Relaxed structures: Al0.25Ga0.75Sb/Al0.1875Ga0.8125As0.125Sb0.875 on InAs(001)

Each layer is strained to the substrate's lattice, and an alloy is one quasirandom cell.

A superlattice of the two layers (Al11As4Ga37Sb44), relaxed in r2SCAN:
96
Lattice="8.6069 0 0 0 8.6069 0 0 0 36.6024" pbc="T T T"
Ga 4.317 0.101 0.722
Ga 4.344 4.199 0.682
Al 8.605 0.008 0.813
Ga 8.575 4.298 0.758
Sb 2.174 4.283 2.23
Sb 2.187 0.023 2.297
Sb 6.43 0.025 2.323
Sb 6.439 4.278 2.306
Al 2.155 2.17 3.845
Al 2.18 6.441 3.801
Ga 6.424 6.451 3.826
Ga 6.45 2.156 3.878
Sb 8.601 6.452 5.343
Sb 4.303 2.16 5.408
Sb 8.605 2.157 5.399
Sb 4.306 6.449 5.394
Ga 4.309 4.309 6.937
Ga 8.6 4.318 6.919
Ga 4.307 8.603 6.931
Ga 8.602 8.594 6.915
Sb 2.149 4.315 8.456
Sb 6.456 4.308 8.47
Sb 2.147 8.595 8.459
Sb 6.458 8.604 8.473
Al 2.149 2.155 10.003
Ga 6.452 2.158 10.01
Ga 6.452 6.45 10.012
Ga 2.152 6.452 10.005
Sb 0 6.445 11.543
Sb 4.307 2.156 11.561
Sb 8.599 2.164 11.552
Sb 4.3 6.452 11.551
Ga 0.004 4.307 13.101
Ga 4.298 4.309 13.106
Ga 4.31 8.602 13.093
Al 8.599 8.605 13.085
Sb 6.456 4.311 14.634
Sb 2.152 8.602 14.624
Sb 6.451 8.599 14.641
Sb 2.149 4.308 14.668
Al 2.15 2.126 16.199
Ga 6.448 2.156 16.161
Al 2.14 6.481 16.218
Ga 6.464 6.45 16.186
Sb 4.329 2.129 17.725
Sb 8.574 2.125 17.725
Sb 4.33 6.478 17.732
Sb 8.578 6.474 17.781
Ga 4.311 4.302 19.212
Ga 4.408 0.002 19.312
Ga 8.594 4.272 19.252
Al 8.478 0.026 19.363
Sb 2.174 0.019 20.765
As 6.422 0.023 20.795
Sb 2.172 4.279 20.753
Sb 6.43 4.289 20.763
Ga 2.16 6.449 22.243
Ga 6.437 6.541 22.183
Ga 2.256 2.149 22.329
Ga 6.364 2.076 22.264
As 4.32 2.14 23.745
Sb 8.601 2.143 23.742
Sb 8.592 6.464 23.733
Sb 4.312 6.459 23.752
Al 4.305 0.109 25.198
Ga 4.315 4.202 25.187
Al 0.001 0.001 25.291
Ga 8.597 4.302 25.26
Sb 2.175 0.017 26.789
Sb 6.434 0.012 26.789
Sb 2.168 4.285 26.78
Sb 6.439 4.283 26.768
Ga 2.152 2.139 28.348
Ga 6.459 2.156 28.319
Ga 6.439 6.442 28.298
Ga 2.173 6.468 28.321
Sb 4.322 2.138 29.86
Sb 8.591 2.139 29.863
Sb 4.322 6.47 29.861
Sb 8.593 6.467 29.855
Ga 4.305 4.304 31.347
Ga 4.399 0.002 31.429
Ga 0 4.291 31.371
Al 8.494 0.013 31.463
Sb 2.173 0.015 32.889
As 6.43 0.02 32.889
Sb 2.173 4.286 32.891
Sb 6.437 4.295 32.879
Ga 6.443 6.552 34.289
Ga 6.368 2.068 34.367
Ga 2.16 6.456 34.381
Ga 2.266 2.144 34.456
As 4.338 2.129 35.857
Sb 8.596 2.137 35.851
Sb 4.329 6.472 35.868
Sb 8.581 6.473 35.856
